Relaxed structures: P42/mnm MgF2(100) on I4/m Ga2Te5(100)

8 cells of MgF2(100) on 2 of Ga2Te5(100), with [01-3] along [01-1]; the film is strained by +4.0% and −4.7% in the plane and +1.3% along its normal. The learned potential PET-MAD placed the film on the substrate, for up to three pairs of terminations. DFT then relaxed up to 6 Å on each side of the interface, with the rest of the substrate held and the rest of the film rigid, and the same atoms of each slab alone.

The interface (128 F, 24 Ga, 64 Mg and 60 Te atoms), relaxed in r2SCAN+rVV10:
276
Lattice="6.8613 8.0161 0 -6.8613 8.0161 0 0 0 57.6" pbc="T T F"
Te -0.002 6.47 7.086
Te -0.002 14.487 7.086
Te -3.433 9.302 7.167
Te 3.429 9.302 7.167
Ga -5.193 7.831 8.492
Ga -1.67 7.831 8.494
Ga 1.668 7.831 8.492
Ga 5.191 7.83 8.494
Te -3.429 11.836 8.771
Te 3.432 11.836 8.771
Te -0.001 1.382 9.879
Te -0.001 9.398 9.879
Te -3.432 6.614 10.091
Te 3.429 6.614 10.091
Te -0.001 5.334 11.041
Te -0.001 13.351 11.041
Te -3.432 10.466 11.182
Te 3.429 10.466 11.182
Te 0 0 12.529
Ga -1.715 4.008 12.529
Ga 1.715 4.008 12.529
Te 0 8.016 12.529
Ga -1.715 12.024 12.529
Ga 1.715 12.024 12.529
Te -3.431 5.493 13.893
Te 3.431 5.493 13.893
Te 0 2.645 14.014
Te 0 10.661 14.014
Te -3.431 9.38 15.053
Te 3.431 9.38 15.053
Te 0 6.531 15.174
Te 0 14.547 15.174
Te -3.431 4.008 16.537
Te 3.431 4.008 16.537
Ga -5.146 8.016 16.537
Ga -1.715 8.016 16.537
Ga 1.715 8.016 16.537
Ga 5.146 8.016 16.537
Te 0 1.485 17.901
Te 0 9.501 17.901
Te -3.431 6.653 18.022
Te 3.431 6.653 18.022
Te 0 5.372 19.061
Te 0 13.388 19.061
Te -3.431 10.539 19.182
Te 3.431 10.539 19.182
Te 0 0 20.545
Ga -1.715 4.008 20.545
Ga 1.715 4.008 20.545
Te 0 8.016 20.545
Ga -1.715 12.024 20.545
Ga 1.715 12.024 20.545
Te -3.431 5.493 21.909
Te 3.431 5.493 21.909
Te 0 2.645 22.03
Te 0 10.661 22.03
Te -3.431 9.38 23.069
Te 3.431 9.38 23.069
Te 0 6.531 23.19
Te 0 14.547 23.19
Te -3.431 4.008 24.553
Te 3.431 4.008 24.553
Ga -5.146 8.016 24.553
Ga -1.715 8.016 24.553
Ga 1.715 8.016 24.553
Ga 5.146 8.016 24.553
Te -0.007 1.517 25.94
Te 0.004 9.545 25.931
Te -3.428 6.678 26.016
Te 3.426 6.684 26.047
Te -0.086 13.402 26.963
Te 0.061 5.401 27.059
Te -3.447 10.618 27.245
Te 3.435 10.668 27.187
Te 6.744 8.127 28.319
Te 0.108 8.198 28.349
Ga 1.756 12.258 28.5
Ga -1.826 4.287 28.573
Ga 1.747 4.121 28.714
Ga -1.722 12.106 28.652
Te -3.539 5.861 29.74
Te -0.193 2.687 29.879
Te 0.17 10.724 29.92
Te 3.509 5.339 30.184
F 0.076 0.119 32.237
F 1.474 6.202 32.163
F -1.732 10.123 32.248
F 2.607 9.105 32.258
F -0.732 13.149 32.271
F -3.133 3.982 32.439
F -2.293 7.123 32.405
F 1.185 3.111 32.515
Mg -3.468 5.755 33.145
Mg -1.88 11.83 33.148
Mg -0.081 1.794 33.202
Mg 1.534 7.816 33.22
Mg 2.47 10.775 33.212
Mg -0.965 14.826 33.189
Mg 0.712 4.813 33.275
Mg -2.7 8.8 33.252
F 1.852 12.574 33.947
F -0.728 3.559 34.004
F 4.414 5.586 33.985
F -4.166 7.548 33.958
F 5.294 8.579 34.006
F 0.972 9.574 34.02
F 0.178 6.563 34.145
F -3.268 10.57 34.072
F 1.925 4.584 34.749
F 2.77 7.557 34.694
F -0.682 11.576 34.681
F 0.189 14.578 34.713
F 1.038 1.525 34.752
F -2.393 5.562 34.752
F -1.53 8.567 34.761
F 3.587 10.542 34.769
Mg 0.68 12.826 35.52
Mg 2.392 2.813 35.566
Mg -1.91 3.807 35.556
Mg 3.265 5.823 35.568
Mg -1.047 6.823 35.604
Mg -5.312 7.804 35.552
Mg 4.117 8.816 35.561
Mg -0.194 9.843 35.566
F -1.418 2.074 36.412
F -0.578 5.067 36.429
F -4.848 6.069 36.398
F 4.583 7.086 36.412
F 0.28 8.111 36.444
F -3.99 9.077 36.41
F 1.146 11.102 36.403
F -3.14 12.105 36.428
F 1.148 3.079 37.044
F -3.144 4.078 37.048
F 2.002 6.094 37.04
F -6.568 8.082 37.041
F 2.862 9.085 37.042
F -1.435 10.103 37.045
F -0.571 13.101 37.021
F -2.291 7.086 37.063
Mg -0.176 1.807 37.907
Mg 0.682 4.813 37.907
Mg -3.607 5.815 37.907
Mg 5.827 6.817 37.907
Mg 1.539 7.819 37.907
Mg -2.749 8.821 37.907
Mg 2.397 10.825 37.907
Mg -1.891 11.827 37.907
F -0.62 3.538 38.78
F 4.526 5.542 38.78
F 0.237 6.544 38.78
F -4.051 7.546 38.78
F 5.383 8.548 38.78
F 1.095 9.55 38.78
F -3.193 10.552 38.78
F 1.953 12.556 38.78
F 1.096 1.533 39.354
F 1.954 4.539 39.354
F -2.334 5.541 39.354
F 2.811 7.545 39.354
F -1.477 8.547 39.354
F 3.669 10.551 39.354
F -0.619 11.553 39.354
F 0.238 14.559 39.354
Mg 2.396 2.809 40.229
Mg -1.892 3.811 40.229
Mg 3.254 5.815 40.229
Mg -1.034 6.817 40.229
Mg -5.322 7.819 40.229
Mg 4.112 8.821 40.229
Mg -0.177 9.823 40.229
Mg 0.681 12.829 40.229
F -1.448 2.081 41.103
F -0.591 5.087 41.103
F -4.879 6.089 41.103
F 4.555 7.091 41.103
F 0.267 8.093 41.103
F -4.021 9.095 41.103
F 1.125 11.099 41.103
F -3.164 12.101 41.103
F 1.124 3.083 41.676
F -3.165 4.085 41.676
F 1.981 6.089 41.676
F -2.307 7.091 41.676
F -6.595 8.093 41.676
F 2.839 9.095 41.676
F -1.449 10.097 41.676
F -0.592 13.103 41.676
Mg -0.176 1.807 42.551
Mg 0.682 4.813 42.551
Mg -3.607 5.815 42.551
Mg 5.827 6.817 42.551
Mg 1.539 7.819 42.551
Mg -2.749 8.821 42.551
Mg 2.397 10.825 42.551
Mg -1.891 11.827 42.551
F -0.62 3.538 43.424
F 4.526 5.542 43.424
F 0.237 6.544 43.424
F -4.051 7.546 43.424
F 5.383 8.548 43.424
F 1.095 9.55 43.424
F -3.193 10.552 43.424
F 1.953 12.556 43.424
F 1.096 1.533 43.998
F 1.954 4.539 43.998
F -2.334 5.541 43.998
F 2.811 7.545 43.998
F -1.477 8.547 43.998
F 3.669 10.551 43.998
F -0.619 11.553 43.998
F 0.238 14.559 43.998
Mg 2.396 2.809 44.873
Mg -1.892 3.811 44.873
Mg 3.254 5.815 44.873
Mg -1.034 6.817 44.873
Mg -5.322 7.819 44.873
Mg 4.112 8.821 44.873
Mg -0.177 9.823 44.873
Mg 0.681 12.829 44.873
F -1.43 2.078 45.736
F -0.572 5.084 45.736
F -4.861 6.086 45.736
F 4.574 7.088 45.736
F 0.285 8.09 45.736
F -4.003 9.092 45.736
F 1.143 11.096 45.736
F -3.145 12.098 45.736
F 1.148 3.077 46.358
F -3.14 4.079 46.358
F 2.006 6.083 46.358
F -2.282 7.085 46.358
F -6.571 8.087 46.358
F 2.864 9.089 46.358
F -1.425 10.091 46.358
F -0.567 13.097 46.358
Mg -0.177 1.809 47.211
Mg 0.68 4.815 47.211
Mg -3.608 5.817 47.211
Mg 5.826 6.819 47.211
Mg 1.538 7.821 47.211
Mg -2.751 8.823 47.211
Mg 2.395 10.827 47.211
Mg -1.893 11.829 47.211
F -0.672 3.554 48.052
F 4.474 5.558 48.052
F 0.186 6.56 48.052
F -4.102 7.562 48.052
F 5.332 8.564 48.052
F 1.043 9.566 48.052
F -3.245 10.568 48.052
F 1.901 12.572 48.052
F 0.988 1.556 48.761
F 1.846 4.562 48.761
F -2.443 5.564 48.761
F 2.703 7.568 48.761
F -1.585 8.57 48.761
F 3.561 10.574 48.761
F -0.727 11.576 48.761
F 0.13 14.582 48.761
Mg -1.83 3.795 49.583
Mg 3.316 5.799 49.583
Mg -0.973 6.801 49.583
Mg -5.261 7.803 49.583
Mg 4.173 8.805 49.583
Mg -0.115 9.807 49.583
Mg -4.403 10.809 49.583
Mg 0.743 12.813 49.583
F -1.654 2.124 50.518
F 3.492 4.128 50.518
F -0.796 5.13 50.518
F -5.085 6.132 50.518
F 4.35 7.134 50.518
F 0.061 8.136 50.518
F -4.227 9.138 50.518
F 0.919 11.142 50.518

The strained slab of P42/mnm MgF2(100) alone (128 F and 64 Mg atoms), relaxed in r2SCAN+rVV10:
192
Lattice="6.8613 8.0161 0 -6.8613 8.0161 0 0 0 32" pbc="T T F"
F 0.07 0.121 6.888
F 0.928 3.127 6.889
F -3.36 4.129 6.889
F 1.786 6.133 6.889
F -2.502 7.135 6.889
F 2.644 9.139 6.889
F -1.646 10.142 6.888
F -0.788 13.147 6.888
Mg -0.118 1.796 7.806
Mg 0.739 4.802 7.806
Mg -3.549 5.804 7.806
Mg 1.597 7.808 7.806
Mg -2.691 8.81 7.805
Mg 2.455 10.814 7.806
Mg -1.834 11.816 7.806
Mg -0.976 14.822 7.806
F -0.729 3.565 8.631
F 4.417 5.569 8.631
F 0.129 6.571 8.63
F -4.159 7.573 8.631
F 5.275 8.575 8.631
F 0.986 9.577 8.63
F -3.302 10.579 8.631
F 1.844 12.583 8.631
F 1.039 1.554 9.338
F 1.896 4.56 9.338
F -2.392 5.562 9.338
F 2.754 7.566 9.338
F -1.534 8.568 9.338
F 3.612 10.572 9.338
F -0.676 11.574 9.338
F 0.181 14.58 9.338
Mg 2.389 2.815 10.172
Mg -1.9 3.817 10.172
Mg 3.246 5.821 10.172
Mg -1.042 6.823 10.172
Mg -5.33 7.825 10.172
Mg 4.104 8.827 10.172
Mg -0.185 9.829 10.172
Mg 0.673 12.835 10.172
F -1.434 2.081 11.034
F -0.576 5.087 11.034
F -4.864 6.089 11.034
F 4.57 7.091 11.034
F 0.281 8.093 11.034
F -4.007 9.095 11.034
F 1.139 11.099 11.034
F -3.149 12.101 11.034
F 1.138 3.083 11.653
F -3.15 4.085 11.653
F 1.996 6.089 11.653
F -2.292 7.091 11.653
F -6.581 8.093 11.653
F 2.854 9.095 11.653
F -1.435 10.097 11.653
F -0.577 13.103 11.653
Mg -0.181 1.81 12.518
Mg 0.677 4.816 12.518
Mg -3.611 5.818 12.518
Mg 5.823 6.82 12.518
Mg 1.534 7.822 12.518
Mg -2.754 8.824 12.518
Mg 2.392 10.828 12.518
Mg -1.896 11.83 12.518
F -0.625 3.542 13.392
F 4.521 5.545 13.392
F 0.233 6.548 13.392
F -4.056 7.55 13.392
F 5.379 8.552 13.392
F 1.09 9.554 13.392
F -3.198 10.556 13.392
F 1.948 12.56 13.392
F 1.091 1.536 13.966
F 1.949 4.542 13.966
F -2.339 5.544 13.966
F 2.807 7.548 13.966
F -1.482 8.55 13.966
F 3.664 10.554 13.966
F -0.624 11.556 13.966
F 0.234 14.562 13.966
Mg 2.392 2.812 14.84
Mg -1.897 3.814 14.84
Mg 3.249 5.818 14.84
Mg -1.039 6.82 14.84
Mg -5.327 7.822 14.84
Mg 4.107 8.824 14.84
Mg -0.181 9.826 14.84
Mg 0.676 12.832 14.84
F -1.453 2.084 15.715
F -0.596 5.09 15.715
F -4.884 6.092 15.715
F 4.55 7.094 15.715
F 0.262 8.096 15.715
F -4.026 9.098 15.715
F 1.12 11.102 15.715
F -3.168 12.104 15.715
F 1.119 3.086 16.288
F -3.169 4.088 16.288
F 1.977 6.092 16.288
F -2.312 7.094 16.288
F -6.6 8.096 16.288
F 2.834 9.098 16.288
F -1.454 10.1 16.288
F -0.596 13.106 16.288
Mg -0.181 1.81 17.163
Mg 0.677 4.816 17.163
Mg -3.611 5.818 17.163
Mg 5.823 6.82 17.163
Mg 1.534 7.822 17.163
Mg -2.754 8.824 17.163
Mg 2.392 10.828 17.163
Mg -1.896 11.83 17.163
F -0.625 3.542 18.036
F 4.521 5.545 18.036
F 0.233 6.548 18.036
F -4.056 7.55 18.036
F 5.379 8.552 18.036
F 1.09 9.554 18.036
F -3.198 10.556 18.036
F 1.948 12.56 18.036
F 1.091 1.536 18.61
F 1.949 4.542 18.61
F -2.339 5.544 18.61
F 2.807 7.548 18.61
F -1.482 8.55 18.61
F 3.664 10.554 18.61
F -0.624 11.556 18.61
F 0.234 14.562 18.61
Mg 2.392 2.812 19.484
Mg -1.897 3.814 19.484
Mg 3.249 5.818 19.484
Mg -1.039 6.82 19.484
Mg -5.327 7.822 19.484
Mg 4.107 8.824 19.484
Mg -0.181 9.826 19.484
Mg 0.676 12.832 19.484
F -1.435 2.081 20.347
F -0.577 5.087 20.347
F -4.865 6.089 20.347
F 4.569 7.091 20.347
F 0.281 8.093 20.347
F -4.008 9.095 20.347
F 1.138 11.099 20.347
F -3.15 12.101 20.347
F 1.143 3.08 20.969
F -3.145 4.082 20.969
F 2.001 6.086 20.969
F -2.287 7.088 20.969
F -6.575 8.09 20.969
F 2.859 9.092 20.969
F -1.43 10.094 20.969
F -0.572 13.101 20.969
Mg -0.182 1.812 21.823
Mg 0.675 4.818 21.823
Mg -3.613 5.82 21.823
Mg 5.821 6.822 21.823
Mg 1.533 7.824 21.823
Mg -2.755 8.826 21.823
Mg 2.391 10.83 21.823
Mg -1.898 11.832 21.823
F -0.677 3.557 22.663
F 4.469 5.561 22.663
F 0.181 6.563 22.663
F -4.107 7.565 22.663
F 5.327 8.567 22.663
F 1.039 9.569 22.663
F -3.25 10.571 22.663
F 1.896 12.575 22.663
F 0.983 1.559 23.373
F 1.841 4.565 23.373
F -2.447 5.567 23.373
F 2.698 7.571 23.373
F -1.59 8.573 23.373
F 3.556 10.577 23.373
F -0.732 11.579 23.373
F 0.125 14.585 23.373
Mg -1.835 3.798 24.195
Mg 3.311 5.802 24.195
Mg -0.977 6.804 24.195
Mg -5.266 7.806 24.195
Mg 4.168 8.808 24.195
Mg -0.12 9.81 24.195
Mg -4.408 10.812 24.195
Mg 0.738 12.816 24.195
F -1.659 2.127 25.129
F 3.487 4.131 25.129
F -0.801 5.133 25.129
F -5.089 6.135 25.129
F 4.345 7.137 25.129
F 0.057 8.139 25.129
F -4.232 9.141 25.129
F 0.914 11.145 25.129
